Relaxed structures from a DFT study of an adlayer of CH3C on Mo/N-terminated β-Mo2N(001)

They can include metastable forms and reference structures, such as a clean host or a free molecule. Learned potentials proposed many of the starting structures, and made any amorphous part.

A slab (C16H24Mo72N36), relaxed in rev-vdW-DF2 with the first 72 atoms held:
148
Lattice="12.0037 0 0 -3.0009 9.0027 0 0 0 27.5" pbc="T T F"
Mo 1.511 1.5 6
Mo 7.512 1.5 6
Mo -1.49 4.501 6
Mo 4.511 4.501 6
Mo 1.51 7.502 6
Mo 7.512 7.502 6
N 0.01 0 6.094
N 6.012 0 6.094
N 3.011 3.001 6.094
N 9.013 3.001 6.094
N 0.01 6.002 6.094
N 6.012 6.002 6.094
Mo 4.511 1.5 6.189
Mo 10.513 1.5 6.189
Mo 1.511 4.501 6.189
Mo 7.512 4.501 6.189
Mo -1.49 7.502 6.189
Mo 4.511 7.502 6.189
Mo 3.011 0 7.997
Mo 9.013 0 7.997
Mo 0.01 3.001 7.997
Mo 6.012 3.001 7.997
Mo 3.011 6.002 7.997
Mo 9.013 6.002 7.997
N 1.511 1.5 8.091
N 7.512 1.5 8.091
N -1.49 4.501 8.091
N 4.511 4.501 8.091
N 1.51 7.502 8.091
N 7.512 7.502 8.091
Mo 0.01 0 8.185
Mo 6.012 0 8.185
Mo 3.011 3.001 8.185
Mo 9.013 3.001 8.185
Mo 0.01 6.002 8.185
Mo 6.012 6.002 8.185
Mo 4.511 1.5 9.993
Mo 10.513 1.5 9.993
Mo 1.511 4.501 9.993
Mo 7.512 4.501 9.993
Mo -1.49 7.502 9.993
Mo 4.511 7.502 9.993
N 3.011 0 10.088
N 9.013 0 10.088
N 0.01 3.001 10.088
N 6.012 3.001 10.088
N 3.011 6.002 10.088
N 9.013 6.002 10.088
Mo 1.511 1.5 10.182
Mo 7.512 1.5 10.182
Mo -1.49 4.501 10.182
Mo 4.511 4.501 10.182
Mo 1.51 7.502 10.182
Mo 7.512 7.502 10.182
Mo 0.01 0 11.99
Mo 6.012 0 11.99
Mo 3.011 3.001 11.99
Mo 9.013 3.001 11.99
Mo 0.01 6.002 11.99
Mo 6.012 6.002 11.99
N 4.511 1.5 12.084
N 10.513 1.5 12.084
N 1.511 4.501 12.084
N 7.512 4.501 12.084
N -1.49 7.502 12.084
N 4.511 7.502 12.084
Mo 3.011 0 12.178
Mo 9.013 0 12.178
Mo 0.01 3.001 12.178
Mo 6.012 3.001 12.178
Mo 3.011 6.002 12.178
Mo 9.013 6.002 12.178
Mo 7.532 7.479 14.01
N 6.034 0.025 14.088
N 11.982 0.015 14.071
N 2.993 2.999 14.103
N 9.017 3.012 14.072
Mo -1.476 4.534 14.083
N 0.026 6.021 14.064
N 6.02 5.977 14.053
Mo 1.504 7.511 14.13
Mo 1.469 1.51 14.224
Mo 4.508 1.476 14.155
Mo 10.521 1.583 14.24
Mo 1.491 4.475 14.198
Mo 4.502 4.528 14.184
Mo 7.561 4.488 14.223
Mo -1.53 7.481 14.156
Mo 4.496 7.487 14.152
Mo 7.479 1.533 14.309
Mo 3.058 0.019 16.117
Mo 3.214 2.805 16.119
Mo -0.162 6.12 16.085
Mo 3.086 6.107 16.111
Mo 5.814 6.072 16.085
Mo 9.153 6.128 16.145
N 7.532 7.469 16.065
Mo 5.864 8.775 16.098
Mo -2.757 8.949 16.108
Mo 3.009 8.964 16.108
Mo 5.941 2.839 16.233
Mo -0.159 3.069 16.17
N 1.485 7.474 16.235
Mo 9.23 3.058 16.27
N 4.501 4.447 16.342
N 1.498 1.6 16.383
C 7.501 4.61 16.441
C 1.55 4.546 16.462
C 10.462 1.266 16.552
N 7.522 1.362 16.581
N -1.45 4.675 16.963
C -1.412 7.58 17.104
C 4.507 1.39 17.179
C 4.472 7.457 17.181
C 7.609 2.275 17.606
C 7.396 5.196 17.833
C 10.683 0.635 17.914
C 10.591 3.664 17.878
C 1.915 4.754 17.922
H 6.518 5.895 18.05
H 2.68 5.603 18.079
H 8.272 5.874 18.112
H 8.618 8.987 18.063
H 6.878 8.911 18.213
H 2.4 3.886 18.419
H 7.326 4.424 18.612
H 1.067 5.064 18.555
C -1.244 7.556 18.636
C 4.246 1.388 18.697
H 10.781 1.395 18.699
C 4.426 7.4 18.72
H 3.166 1.48 18.932
C 7.641 1.833 19.041
H -0.392 6.928 18.963
H -1.056 8.564 19.048
H 4.49 6.362 19.101
H 3.483 7.817 19.12
H 4.582 0.449 19.18
H 4.753 2.222 19.217
H -2.136 7.156 19.157
H 5.243 7.964 19.207
H 6.813 1.146 19.272
H 8.583 1.325 19.309
C 10.53 3.905 19.36
H 9.68 4.561 19.628
H 7.547 2.698 19.717
H -0.557 4.396 19.736
H 10.411 2.969 19.925

A slab (C16H24Mo72N36), relaxed in rev-vdW-DF2 with the first 72 atoms held:
148
Lattice="12.0037 0 0 -3.0009 9.0027 0 0 0 27.5" pbc="T T F"
Mo 1.511 1.5 6
Mo 7.512 1.5 6
Mo -1.49 4.501 6
Mo 4.511 4.501 6
Mo 1.51 7.502 6
Mo 7.512 7.502 6
N 0.01 0 6.094
N 6.012 0 6.094
N 3.011 3.001 6.094
N 9.013 3.001 6.094
N 0.01 6.002 6.094
N 6.012 6.002 6.094
Mo 4.511 1.5 6.189
Mo 10.513 1.5 6.189
Mo 1.511 4.501 6.189
Mo 7.512 4.501 6.189
Mo -1.49 7.502 6.189
Mo 4.511 7.502 6.189
Mo 3.011 0 7.997
Mo 9.013 0 7.997
Mo 0.01 3.001 7.997
Mo 6.012 3.001 7.997
Mo 3.011 6.002 7.997
Mo 9.013 6.002 7.997
N 1.511 1.5 8.091
N 7.512 1.5 8.091
N -1.49 4.501 8.091
N 4.511 4.501 8.091
N 1.51 7.502 8.091
N 7.512 7.502 8.091
Mo 0.01 0 8.185
Mo 6.012 0 8.185
Mo 3.011 3.001 8.185
Mo 9.013 3.001 8.185
Mo 0.01 6.002 8.185
Mo 6.012 6.002 8.185
Mo 4.511 1.5 9.993
Mo 10.513 1.5 9.993
Mo 1.511 4.501 9.993
Mo 7.512 4.501 9.993
Mo -1.49 7.502 9.993
Mo 4.511 7.502 9.993
N 3.011 0 10.088
N 9.013 0 10.088
N 0.01 3.001 10.088
N 6.012 3.001 10.088
N 3.011 6.002 10.088
N 9.013 6.002 10.088
Mo 1.511 1.5 10.182
Mo 7.512 1.5 10.182
Mo -1.49 4.501 10.182
Mo 4.511 4.501 10.182
Mo 1.51 7.502 10.182
Mo 7.512 7.502 10.182
Mo 0.01 0 11.99
Mo 6.012 0 11.99
Mo 3.011 3.001 11.99
Mo 9.013 3.001 11.99
Mo 0.01 6.002 11.99
Mo 6.012 6.002 11.99
N 4.511 1.5 12.084
N 10.513 1.5 12.084
N 1.511 4.501 12.084
N 7.512 4.501 12.084
N -1.49 7.502 12.084
N 4.511 7.502 12.084
Mo 3.011 0 12.178
Mo 9.013 0 12.178
Mo 0.01 3.001 12.178
Mo 6.012 3.001 12.178
Mo 3.011 6.002 12.178
Mo 9.013 6.002 12.178
Mo 7.533 7.479 14.01
N 6.034 0.026 14.088
N 11.982 0.014 14.071
N 2.993 2.999 14.103
N 9.017 3.013 14.072
Mo -1.476 4.534 14.083
N 0.026 6.021 14.064
N 6.02 5.977 14.053
Mo 1.505 7.511 14.13
Mo 1.469 1.51 14.224
Mo 4.507 1.476 14.155
Mo 10.521 1.583 14.24
Mo 1.491 4.474 14.198
Mo 4.502 4.527 14.184
Mo 7.562 4.488 14.223
Mo -1.529 7.48 14.156
Mo 4.496 7.487 14.152
Mo 7.48 1.533 14.309
Mo 3.057 0.019 16.115
Mo 3.213 2.805 16.119
Mo -0.163 6.118 16.085
Mo 3.085 6.107 16.11
Mo 5.813 6.072 16.085
Mo 9.153 6.127 16.145
N 7.532 7.468 16.064
Mo 5.864 8.774 16.098
Mo -2.757 8.948 16.108
Mo 3.009 8.963 16.108
Mo 5.941 2.839 16.233
Mo -0.159 3.068 16.17
N 1.485 7.474 16.235
Mo 9.23 3.058 16.27
N 4.5 4.446 16.343
N 1.498 1.6 16.383
C 7.501 4.61 16.441
C 1.55 4.546 16.462
C 10.463 1.266 16.552
N 7.522 1.362 16.582
N -1.45 4.674 16.964
C -1.41 7.581 17.103
C 4.506 1.388 17.178
C 4.472 7.457 17.181
C 7.609 2.275 17.606
C 7.395 5.197 17.833
C 10.682 0.633 17.914
C 10.59 3.663 17.879
C 1.915 4.755 17.922
H 6.517 5.894 18.05
H 2.68 5.603 18.079
H 8.271 5.876 18.111
H 8.614 8.981 18.062
H 6.874 8.912 18.213
H 2.399 3.886 18.42
H 7.327 4.425 18.612
H 1.066 5.065 18.555
C -1.238 7.557 18.635
C 4.242 1.38 18.696
H 10.783 1.393 18.699
C 4.424 7.401 18.72
H 3.161 1.467 18.928
C 7.641 1.835 19.042
H -0.35 6.978 18.957
H 4.487 6.363 19.102
H 3.481 7.819 19.119
H -1.106 8.572 19.053
H 4.58 0.441 19.177
H 4.744 2.215 19.219
H -2.104 7.104 19.155
H 5.241 7.965 19.207
H 6.81 1.151 19.274
H 8.581 1.324 19.31
C 10.526 3.903 19.36
H 9.667 4.548 19.627
H 7.55 2.701 19.716
H -0.567 4.406 19.737
H 10.418 2.966 19.926

A slab (C16H24Mo72N36), relaxed in rev-vdW-DF2 with the first 72 atoms held:
148
Lattice="12.0037 0 0 -3.0009 9.0027 0 0 0 27.5" pbc="T T F"
Mo 1.511 1.5 6
Mo 7.512 1.5 6
Mo -1.49 4.501 6
Mo 4.511 4.501 6
Mo 1.51 7.502 6
Mo 7.512 7.502 6
N 0.01 0 6.094
N 6.012 0 6.094
N 3.011 3.001 6.094
N 9.013 3.001 6.094
N 0.01 6.002 6.094
N 6.012 6.002 6.094
Mo 4.511 1.5 6.189
Mo 10.513 1.5 6.189
Mo 1.511 4.501 6.189
Mo 7.512 4.501 6.189
Mo -1.49 7.502 6.189
Mo 4.511 7.502 6.189
Mo 3.011 0 7.997
Mo 9.013 0 7.997
Mo 0.01 3.001 7.997
Mo 6.012 3.001 7.997
Mo 3.011 6.002 7.997
Mo 9.013 6.002 7.997
N 1.511 1.5 8.091
N 7.512 1.5 8.091
N -1.49 4.501 8.091
N 4.511 4.501 8.091
N 1.51 7.502 8.091
N 7.512 7.502 8.091
Mo 0.01 0 8.185
Mo 6.012 0 8.185
Mo 3.011 3.001 8.185
Mo 9.013 3.001 8.185
Mo 0.01 6.002 8.185
Mo 6.012 6.002 8.185
Mo 4.511 1.5 9.993
Mo 10.513 1.5 9.993
Mo 1.511 4.501 9.993
Mo 7.512 4.501 9.993
Mo -1.49 7.502 9.993
Mo 4.511 7.502 9.993
N 3.011 0 10.088
N 9.013 0 10.088
N 0.01 3.001 10.088
N 6.012 3.001 10.088
N 3.011 6.002 10.088
N 9.013 6.002 10.088
Mo 1.511 1.5 10.182
Mo 7.512 1.5 10.182
Mo -1.49 4.501 10.182
Mo 4.511 4.501 10.182
Mo 1.51 7.502 10.182
Mo 7.512 7.502 10.182
Mo 0.01 0 11.99
Mo 6.012 0 11.99
Mo 3.011 3.001 11.99
Mo 9.013 3.001 11.99
Mo 0.01 6.002 11.99
Mo 6.012 6.002 11.99
N 4.511 1.5 12.084
N 10.513 1.5 12.084
N 1.511 4.501 12.084
N 7.512 4.501 12.084
N -1.49 7.502 12.084
N 4.511 7.502 12.084
Mo 3.011 0 12.178
Mo 9.013 0 12.178
Mo 0.01 3.001 12.178
Mo 6.012 3.001 12.178
Mo 3.011 6.002 12.178
Mo 9.013 6.002 12.178
N 9.006 2.994 14.041
N 6.022 5.972 14.046
Mo 7.533 7.458 14.031
N 11.987 0.001 14.063
N 2.991 3.008 14.071
Mo -1.483 4.497 14.062
Mo 4.49 4.547 14.145
N 0.007 6.014 14.068
Mo -1.561 7.437 14.149
Mo 1.51 7.508 14.125
N 6.03 0.031 14.157
Mo 1.46 1.524 14.184
Mo 4.535 1.485 14.154
Mo 10.536 1.552 14.199
Mo 1.498 4.496 14.19
Mo 7.546 4.472 14.233
Mo 4.469 7.514 14.179
Mo 7.463 1.552 14.367
Mo 3.162 2.833 16.074
Mo -0.102 6.118 16.085
Mo 3.098 6.113 16.1
Mo 5.845 6.072 16.082
N 7.561 7.441 16.1
Mo 5.917 8.815 16.056
Mo -2.744 8.929 16.097
Mo 0 8.995 16.064
Mo 5.922 2.793 16.221
Mo -0.095 3.127 16.166
Mo 9.34 3.179 16.198
Mo 9.171 6.101 16.153
N 1.511 7.505 16.239
N 1.482 1.597 16.344
N 4.529 4.421 16.307
Mo 2.975 8.99 16.26
C 10.563 1.316 16.453
N 7.893 1.632 16.532
C 7.532 4.517 16.539
C 1.576 4.569 16.533
N -1.422 4.694 17.019
C 4.332 1.385 17.11
C -1.407 7.562 17.097
C 4.51 7.486 17.164
C 6.935 1.503 17.544
C 10.6 0.703 17.833
C 10.612 3.674 17.926
C 7.3 5.093 17.931
C 1.996 4.787 17.98
H 9.728 0.01 18.062
H 11.484 0.017 18.069
H 2.744 5.647 18.105
H 6.426 5.812 18.078
H 8.165 5.718 18.291
H 2.508 3.928 18.463
C 4.099 1.432 18.63
H 10.617 1.466 18.621
H 1.161 5.086 18.635
C -1.268 7.497 18.63
H 7.113 4.318 18.693
C 4.516 7.354 18.703
H 3.014 1.418 18.859
C 7.405 1.659 18.965
H 8.099 2.518 19.02
H 4.456 6.299 19.031
H -0.379 6.921 18.952
H 4.507 2.344 19.105
H -2.139 7.022 19.12
H -1.155 8.503 19.074
H 4.538 0.563 19.153
H 5.43 7.763 19.174
H 3.66 7.874 19.17
H 7.964 0.783 19.334
C 10.642 3.905 19.411
H 6.57 1.827 19.657
H -0.455 4.446 19.741
H 9.773 4.511 19.735
H 10.608 2.961 19.976

A slab (C16H24Mo72N36), relaxed in rev-vdW-DF2 with the first 72 atoms held:
148
Lattice="12.0037 0 0 -3.0009 9.0027 0 0 0 27.5" pbc="T T F"
Mo 1.511 1.5 6
Mo 7.512 1.5 6
Mo -1.49 4.501 6
Mo 4.511 4.501 6
Mo 1.51 7.502 6
Mo 7.512 7.502 6
N 0.01 0 6.094
N 6.012 0 6.094
N 3.011 3.001 6.094
N 9.013 3.001 6.094
N 0.01 6.002 6.094
N 6.012 6.002 6.094
Mo 4.511 1.5 6.189
Mo 10.513 1.5 6.189
Mo 1.511 4.501 6.189
Mo 7.512 4.501 6.189
Mo -1.49 7.502 6.189
Mo 4.511 7.502 6.189
Mo 3.011 0 7.997
Mo 9.013 0 7.997
Mo 0.01 3.001 7.997
Mo 6.012 3.001 7.997
Mo 3.011 6.002 7.997
Mo 9.013 6.002 7.997
N 1.511 1.5 8.091
N 7.512 1.5 8.091
N -1.49 4.501 8.091
N 4.511 4.501 8.091
N 1.51 7.502 8.091
N 7.512 7.502 8.091
Mo 0.01 0 8.185
Mo 6.012 0 8.185
Mo 3.011 3.001 8.185
Mo 9.013 3.001 8.185
Mo 0.01 6.002 8.185
Mo 6.012 6.002 8.185
Mo 4.511 1.5 9.993
Mo 10.513 1.5 9.993
Mo 1.511 4.501 9.993
Mo 7.512 4.501 9.993
Mo -1.49 7.502 9.993
Mo 4.511 7.502 9.993
N 3.011 0 10.088
N 9.013 0 10.088
N 0.01 3.001 10.088
N 6.012 3.001 10.088
N 3.011 6.002 10.088
N 9.013 6.002 10.088
Mo 1.511 1.5 10.182
Mo 7.512 1.5 10.182
Mo -1.49 4.501 10.182
Mo 4.511 4.501 10.182
Mo 1.51 7.502 10.182
Mo 7.512 7.502 10.182
Mo 0.01 0 11.99
Mo 6.012 0 11.99
Mo 3.011 3.001 11.99
Mo 9.013 3.001 11.99
Mo 0.01 6.002 11.99
Mo 6.012 6.002 11.99
N 4.511 1.5 12.084
N 10.513 1.5 12.084
N 1.511 4.501 12.084
N 7.512 4.501 12.084
N -1.49 7.502 12.084
N 4.511 7.502 12.084
Mo 3.011 0 12.178
Mo 9.013 0 12.178
Mo 0.01 3.001 12.178
Mo 6.012 3.001 12.178
Mo 3.011 6.002 12.178
Mo 9.013 6.002 12.178
N 6.021 5.984 14.048
Mo 7.533 7.485 14.002
N 6.035 0.027 14.084
N 11.985 0.022 14.072
Mo 4.505 1.464 14.147
N 2.989 3 14.082
N 9.018 3.019 14.067
Mo -1.476 4.537 14.082
N 0.031 6.033 14.069
Mo 1.467 1.505 14.238
Mo 10.525 1.585 14.238
Mo 1.492 4.48 14.201
Mo 4.495 4.54 14.164
Mo 7.562 4.491 14.22
Mo -1.491 7.52 14.164
Mo 1.494 7.535 14.18
Mo 4.497 7.478 14.152
Mo 7.468 1.559 14.294
Mo 3.215 2.831 16.083
Mo -0.159 6.091 16.08
Mo 3.081 6.094 16.122
Mo 5.821 6.075 16.081
Mo 9.152 6.112 16.128
N 7.54 7.462 16.059
Mo 5.884 8.783 16.087
Mo -2.778 8.935 16.114
Mo 3.067 8.9 16.093
Mo 5.94 2.861 16.223
Mo -0.169 3.072 16.178
Mo 0.022 8.981 16.192
Mo 9.225 3.057 16.271
N 4.505 4.458 16.322
N 1.494 7.467 16.302
N 1.493 1.601 16.378
C 7.496 4.609 16.444
C 10.468 1.271 16.545
C 1.539 4.538 16.483
N 7.542 1.367 16.563
C 4.541 1.363 17.02
N -1.454 4.671 16.982
C -1.429 7.553 17.112
C 4.478 7.461 17.162
C 7.587 2.279 17.591
C 7.385 5.198 17.835
C 10.651 0.625 17.904
C 10.575 3.65 17.887
C 1.933 4.719 17.939
H 6.5 5.891 18.046
H 2.699 5.567 18.095
H 8.251 5.882 18.112
H 8.569 8.959 18.065
H 6.826 8.906 18.174
H 3.137 0.259 18.324
C 4.051 0.93 18.393
H 2.429 3.845 18.415
H 7.312 4.428 18.615
H 1.094 5.018 18.592
H 10.733 1.374 18.701
C -1.339 7.424 18.652
C 4.422 7.416 18.703
H 4.777 0.325 18.964
H 3.702 1.761 19.035
C 7.592 1.848 19.029
H -0.337 7.093 18.991
H 4.498 6.382 19.092
H -2.052 6.686 19.056
H 3.47 7.819 19.098
H 5.226 7.995 19.192
H -1.541 8.38 19.173
H 6.715 1.224 19.268
H 8.496 1.276 19.303
C 10.516 3.865 19.372
H 7.559 2.723 19.696
H -0.603 4.416 19.744
H 9.623 4.452 19.663
H 10.47 2.915 19.924

A slab (C18H27Mo72N36), relaxed in rev-vdW-DF2 with the first 72 atoms held:
153
Lattice="12.0037 0 0 -3.0009 9.0027 0 0 0 27.5" pbc="T T F"
Mo 1.511 1.5 6
Mo 7.512 1.5 6
Mo -1.49 4.501 6
Mo 4.511 4.501 6
Mo 1.51 7.502 6
Mo 7.512 7.502 6
N 0.01 0 6.094
N 6.012 0 6.094
N 3.011 3.001 6.094
N 9.013 3.001 6.094
N 0.01 6.002 6.094
N 6.012 6.002 6.094
Mo 4.511 1.5 6.189
Mo 10.513 1.5 6.189
Mo 1.511 4.501 6.189
Mo 7.512 4.501 6.189
Mo -1.49 7.502 6.189
Mo 4.511 7.502 6.189
Mo 3.011 0 7.997
Mo 9.013 0 7.997
Mo 0.01 3.001 7.997
Mo 6.012 3.001 7.997
Mo 3.011 6.002 7.997
Mo 9.013 6.002 7.997
N 1.511 1.5 8.091
N 7.512 1.5 8.091
N -1.49 4.501 8.091
N 4.511 4.501 8.091
N 1.51 7.502 8.091
N 7.512 7.502 8.091
Mo 0.01 0 8.185
Mo 6.012 0 8.185
Mo 3.011 3.001 8.185
Mo 9.013 3.001 8.185
Mo 0.01 6.002 8.185
Mo 6.012 6.002 8.185
Mo 4.511 1.5 9.993
Mo 10.513 1.5 9.993
Mo 1.511 4.501 9.993
Mo 7.512 4.501 9.993
Mo -1.49 7.502 9.993
Mo 4.511 7.502 9.993
N 3.011 0 10.088
N 9.013 0 10.088
N 0.01 3.001 10.088
N 6.012 3.001 10.088
N 3.011 6.002 10.088
N 9.013 6.002 10.088
Mo 1.511 1.5 10.182
Mo 7.512 1.5 10.182
Mo -1.49 4.501 10.182
Mo 4.511 4.501 10.182
Mo 1.51 7.502 10.182
Mo 7.512 7.502 10.182
Mo 0.01 0 11.99
Mo 6.012 0 11.99
Mo 3.011 3.001 11.99
Mo 9.013 3.001 11.99
Mo 0.01 6.002 11.99
Mo 6.012 6.002 11.99
N 4.511 1.5 12.084
N 10.513 1.5 12.084
N 1.511 4.501 12.084
N 7.512 4.501 12.084
N -1.49 7.502 12.084
N 4.511 7.502 12.084
Mo 3.011 0 12.178
Mo 9.013 0 12.178
Mo 0.01 3.001 12.178
Mo 6.012 3.001 12.178
Mo 3.011 6.002 12.178
Mo 9.013 6.002 12.178
Mo 1.502 1.516 14.012
Mo 7.511 1.481 14.049
N 6.018 5.995 14.033
N 3.001 3.03 14.072
N 8.976 2.988 14.068
Mo 4.533 4.484 14.106
Mo 10.477 4.476 14.098
N -0.006 5.984 14.066
N -2.977 8.993 14.056
N 2.993 8.964 14.054
Mo 4.501 1.515 14.155
Mo 10.51 1.491 14.155
Mo 7.508 4.525 14.216
Mo -1.485 7.439 14.226
Mo 1.507 7.51 14.247
Mo 4.503 7.456 14.231
Mo 7.525 7.489 14.204
Mo 1.475 4.527 14.251
Mo 11.809 0.042 16.085
Mo 9.106 0.087 16.086
Mo 3.107 0.184 16.085
Mo 5.841 0.171 16.083
N 1.499 1.53 16.05
N 7.509 1.552 16.102
Mo -0.124 2.867 16.124
Mo 3.196 2.945 16.11
Mo 5.91 2.933 16.129
Mo 9.198 2.888 16.089
Mo -0.218 5.953 16.25
Mo 5.744 5.963 16.209
Mo 9.167 5.966 16.168
Mo 3.146 5.948 16.267
N 7.474 7.412 16.321
C 1.453 4.354 16.469
C 7.487 4.455 16.497
N 1.532 7.581 16.519
C 4.476 7.72 16.546
C -1.45 7.72 16.555
N 10.444 4.356 16.909
N 4.51 4.373 16.985
C 10.494 1.438 17.147
C 4.503 1.532 17.152
C 1.455 6.693 17.554
C 1.466 3.731 17.852
C 7.449 3.909 17.917
C -1.575 5.331 17.864
C 4.525 5.374 17.915
C -1.647 8.368 17.918
C 4.558 8.382 17.91
H 0.436 0.025 18.067
H 8.473 0.049 18.057
H 0.587 3.019 18.052
H 2.334 3.056 18.118
H 6.577 3.187 18.113
H 2.177 0.078 18.2
H 6.723 0.085 18.172
H 8.327 3.296 18.241
H 1.41 4.488 18.644
C 10.453 1.394 18.693
C 4.496 1.613 18.692
H 7.322 4.71 18.665
H -1.737 7.608 18.705
H 4.628 7.639 18.712
H 4.449 2.657 19.041
C 1.442 7.129 18.99
H 10.42 0.356 19.077
H 9.567 1.903 19.116
H 3.637 1.09 19.153
H 5.397 1.175 19.162
H 11.328 1.874 19.169
H 0.549 7.724 19.247
C -1.521 5.062 19.341
H 2.328 7.735 19.25
C 4.394 5.181 19.399
H -0.69 4.382 19.608
H 3.499 4.593 19.673
H 9.553 4.591 19.71
H 1.443 6.255 19.66
H 5.272 4.655 19.821
H -1.379 5.989 19.916
H 4.317 6.143 19.928

A slab (C18H27Mo72N36), relaxed in rev-vdW-DF2 with the first 72 atoms held:
153
Lattice="12.0037 0 0 -3.0009 9.0027 0 0 0 27.5" pbc="T T F"
Mo 1.511 1.5 6
Mo 7.512 1.5 6
Mo -1.49 4.501 6
Mo 4.511 4.501 6
Mo 1.51 7.502 6
Mo 7.512 7.502 6
N 0.01 0 6.094
N 6.012 0 6.094
N 3.011 3.001 6.094
N 9.013 3.001 6.094
N 0.01 6.002 6.094
N 6.012 6.002 6.094
Mo 4.511 1.5 6.189
Mo 10.513 1.5 6.189
Mo 1.511 4.501 6.189
Mo 7.512 4.501 6.189
Mo -1.49 7.502 6.189
Mo 4.511 7.502 6.189
Mo 3.011 0 7.997
Mo 9.013 0 7.997
Mo 0.01 3.001 7.997
Mo 6.012 3.001 7.997
Mo 3.011 6.002 7.997
Mo 9.013 6.002 7.997
N 1.511 1.5 8.091
N 7.512 1.5 8.091
N -1.49 4.501 8.091
N 4.511 4.501 8.091
N 1.51 7.502 8.091
N 7.512 7.502 8.091
Mo 0.01 0 8.185
Mo 6.012 0 8.185
Mo 3.011 3.001 8.185
Mo 9.013 3.001 8.185
Mo 0.01 6.002 8.185
Mo 6.012 6.002 8.185
Mo 4.511 1.5 9.993
Mo 10.513 1.5 9.993
Mo 1.511 4.501 9.993
Mo 7.512 4.501 9.993
Mo -1.49 7.502 9.993
Mo 4.511 7.502 9.993
N 3.011 0 10.088
N 9.013 0 10.088
N 0.01 3.001 10.088
N 6.012 3.001 10.088
N 3.011 6.002 10.088
N 9.013 6.002 10.088
Mo 1.511 1.5 10.182
Mo 7.512 1.5 10.182
Mo -1.49 4.501 10.182
Mo 4.511 4.501 10.182
Mo 1.51 7.502 10.182
Mo 7.512 7.502 10.182
Mo 0.01 0 11.99
Mo 6.012 0 11.99
Mo 3.011 3.001 11.99
Mo 9.013 3.001 11.99
Mo 0.01 6.002 11.99
Mo 6.012 6.002 11.99
N 4.511 1.5 12.084
N 10.513 1.5 12.084
N 1.511 4.501 12.084
N 7.512 4.501 12.084
N -1.49 7.502 12.084
N 4.511 7.502 12.084
Mo 3.011 0 12.178
Mo 9.013 0 12.178
Mo 0.01 3.001 12.178
Mo 6.012 3.001 12.178
Mo 3.011 6.002 12.178
Mo 9.013 6.002 12.178
Mo 1.499 1.494 14.007
Mo 7.506 1.523 14.026
N 0.018 5.984 14.025
N 6.017 5.975 14.041
N 3.025 8.992 14.048
Mo 4.547 1.557 14.148
N 2.998 2.993 14.079
N 9.013 3.017 14.075
Mo -1.446 4.458 14.069
Mo 4.498 4.491 14.097
N 9.009 8.966 14.103
Mo 10.521 1.481 14.183
Mo 1.495 4.506 14.222
Mo -1.52 7.435 14.209
Mo 1.534 7.476 14.174
Mo 4.51 7.479 14.187
Mo 7.512 7.485 14.232
Mo 7.514 4.547 14.271
Mo 3.139 0.101 16.023
Mo 9.054 0.187 16.049
Mo 5.788 0.087 16.069
N 1.473 1.479 16.062
N 7.472 1.579 16.077
Mo -0.095 2.896 16.119
Mo 3.155 2.929 16.108
Mo 5.874 2.923 16.137
Mo 9.182 2.949 16.117
Mo 11.873 0.082 16.175
Mo -0.128 5.886 16.201
Mo 3.076 5.893 16.165
Mo 5.651 5.863 16.178
Mo 9.277 5.953 16.239
N 1.513 7.417 16.293
N 7.14 7.429 16.399
C 4.447 7.687 16.448
C -1.368 7.689 16.498
C 1.464 4.404 16.634
C 7.45 4.488 16.558
N 4.433 4.352 16.99
N 10.517 4.362 16.979
C 4.469 1.472 17.132
C 10.492 1.486 17.153
C 8.125 7.385 17.373
C 4.425 8.312 17.823
C 7.485 3.824 17.924
C 4.396 5.346 17.928
C -1.404 5.359 17.913
C -1.217 8.319 17.877
C 1.465 3.738 18.01
H -0.301 8.993 17.983
H 5.316 8.992 18.039
H 6.562 0.012 18.055
H 6.61 3.111 18.114
H 0.603 3.02 18.181
H 8.363 3.158 18.173
H -2.041 8.998 18.218
H 2.353 3.106 18.268
H -1.063 7.555 18.647
H 4.412 7.554 18.616
C 4.456 1.427 18.68
C 10.48 1.645 18.688
H 7.434 4.555 18.747
H 1.381 4.496 18.805
C 7.706 7.342 18.817
H 10.56 2.701 18.988
H 7.14 6.413 19.016
H 4.674 0.412 19.066
H 3.477 1.704 19.114
H 5.191 2.107 19.143
H 7.042 8.172 19.101
H 11.315 1.115 19.184
H 9.553 1.266 19.159
C 4.363 5.091 19.41
C -1.511 5.169 19.4
H 8.575 7.361 19.489
H 3.487 4.495 19.724
H 5.262 4.537 19.744
H 9.551 4.671 19.699
H -0.678 4.563 19.803
H -1.482 6.133 19.931
H 4.335 6.032 19.982
